Relaxed structures: Fe(110) on SnO2(110) (rutile structure)

The metal film is strained to fit the substrate, and the learned potential PET-MAD placed it. DFT then relaxed the substrate's upper half and the film's two nearest planes, with the rest of the film rigid.

The substrate's slab alone (48 O and 24 Sn atoms), relaxed in r2SCAN+rVV10:
72
Lattice="-6.7118 3.1974 0 -6.7118 -9.5923 0 0 0 27.4962" pbc="T T F"
O -10.069 -6.395 5.5
O -10.069 -3.197 5.5
O -3.357 -3.197 5.5
O -3.357 0 5.5
O -7.956 -7.994 6.657
O -12.18 -4.796 6.657
Sn -10.068 -4.796 6.672
O -7.956 -4.796 6.657
O -5.468 -4.796 6.657
Sn -3.356 -4.796 6.672
O -7.956 -1.599 6.657
O -5.468 -1.599 6.657
Sn -3.356 -1.599 6.672
O -1.244 -1.599 6.657
O -5.468 1.599 6.657
Sn -3.356 1.599 6.672
Sn -6.712 -6.395 6.886
Sn -6.712 -3.198 6.886
Sn -6.712 0 6.886
Sn 0 0 6.886
O -10.067 -6.395 8.12
O -10.067 -3.198 8.12
O -3.355 -3.198 8.12
O -3.355 0 8.12
O -6.712 -6.395 8.879
O -6.712 -3.197 8.879
O -6.712 0 8.879
O 0 0 8.879
O -8.764 -7.994 10.178
Sn -6.712 -7.994 10.178
Sn -10.068 -6.395 10.178
O -11.371 -4.796 10.178
O -8.764 -4.796 10.178
Sn -6.712 -4.796 10.178
O -4.66 -4.796 10.178
Sn -10.068 -3.197 10.178
Sn -3.356 -3.197 10.178
O -8.764 -1.599 10.178
Sn -6.712 -1.599 10.178
O -4.66 -1.599 10.178
O -2.052 -1.599 10.178
Sn -3.356 0 10.178
Sn -6.712 1.599 10.178
O -4.66 1.599 10.178
O -6.712 -6.395 11.476
O -6.712 -3.197 11.476
O -6.712 0 11.476
O 0 0 11.476
O -10.069 -6.395 12.235
O -10.069 -3.197 12.235
O -3.357 -3.197 12.235
O -3.357 0 12.235
Sn -6.713 -6.395 13.468
Sn -6.713 -3.197 13.468
Sn -6.713 0 13.468
Sn -0.001 0 13.468
O -7.957 -7.994 13.697
O -12.181 -4.796 13.698
Sn -10.069 -4.796 13.682
O -7.957 -4.796 13.697
O -5.469 -4.796 13.698
Sn -3.357 -4.796 13.682
O -7.957 -1.599 13.697
O -5.469 -1.599 13.698
Sn -3.357 -1.599 13.682
O -1.246 -1.599 13.697
O -5.469 1.599 13.698
Sn -3.357 1.599 13.682
O -10.068 -6.395 14.854
O -10.068 -3.197 14.854
O -3.357 -3.197 14.854
O -3.357 0 14.854

The strained film alone (60 Fe atoms), relaxed in r2SCAN+rVV10:
60
Lattice="-6.7118 3.1974 0 -6.7118 -9.5923 0 0 0 27.4962" pbc="T T F"
Fe -7.337 -6.902 17.137
Fe -9.575 -5.836 17.137
Fe -5.548 -5.196 17.137
Fe -11.812 -4.77 17.137
Fe -7.785 -4.131 17.137
Fe -3.758 -3.491 17.137
Fe -10.022 -3.065 17.137
Fe -5.995 -2.425 17.137
Fe -1.968 -1.786 17.137
Fe -8.232 -1.359 17.137
Fe -4.205 -0.72 17.137
Fe -0.178 -0.081 17.137
Fe -6.443 0.346 17.137
Fe -2.415 0.985 17.137
Fe -4.653 2.051 17.137
Fe -7.12 -8.288 19.154
Fe -9.357 -7.222 19.154
Fe -5.33 -6.583 19.154
Fe -11.594 -6.156 19.154
Fe -7.567 -5.517 19.154
Fe -3.54 -4.878 19.154
Fe -9.804 -4.451 19.154
Fe -5.777 -3.812 19.154
Fe -8.015 -2.746 19.154
Fe -3.988 -2.106 19.154
Fe -6.225 -1.041 19.154
Fe -2.198 -0.401 19.154
Fe -8.462 0.025 19.154
Fe -4.435 0.665 19.154
Fe -6.672 1.731 19.154
Fe -7.334 -6.901 21.187
Fe -9.571 -5.835 21.187
Fe -5.544 -5.196 21.187
Fe -11.809 -4.769 21.187
Fe -7.781 -4.13 21.187
Fe -3.754 -3.491 21.187
Fe -10.019 -3.064 21.187
Fe -5.992 -2.425 21.187
Fe -1.965 -1.785 21.187
Fe -8.229 -1.359 21.187
Fe -4.202 -0.719 21.187
Fe -0.175 -0.08 21.187
Fe -6.439 0.346 21.187
Fe -2.412 0.986 21.187
Fe -4.649 2.052 21.187
Fe -7.11 -8.287 23.206
Fe -9.348 -7.221 23.206
Fe -5.32 -6.581 23.206
Fe -11.585 -6.155 23.206
Fe -7.558 -5.516 23.206
Fe -3.531 -4.876 23.206
Fe -9.795 -4.45 23.206
Fe -5.768 -3.81 23.206
Fe -8.005 -2.744 23.206
Fe -3.978 -2.105 23.206
Fe -6.215 -1.039 23.206
Fe -2.188 -0.4 23.206
Fe -8.453 0.027 23.206
Fe -4.425 0.666 23.206
Fe -6.663 1.732 23.206
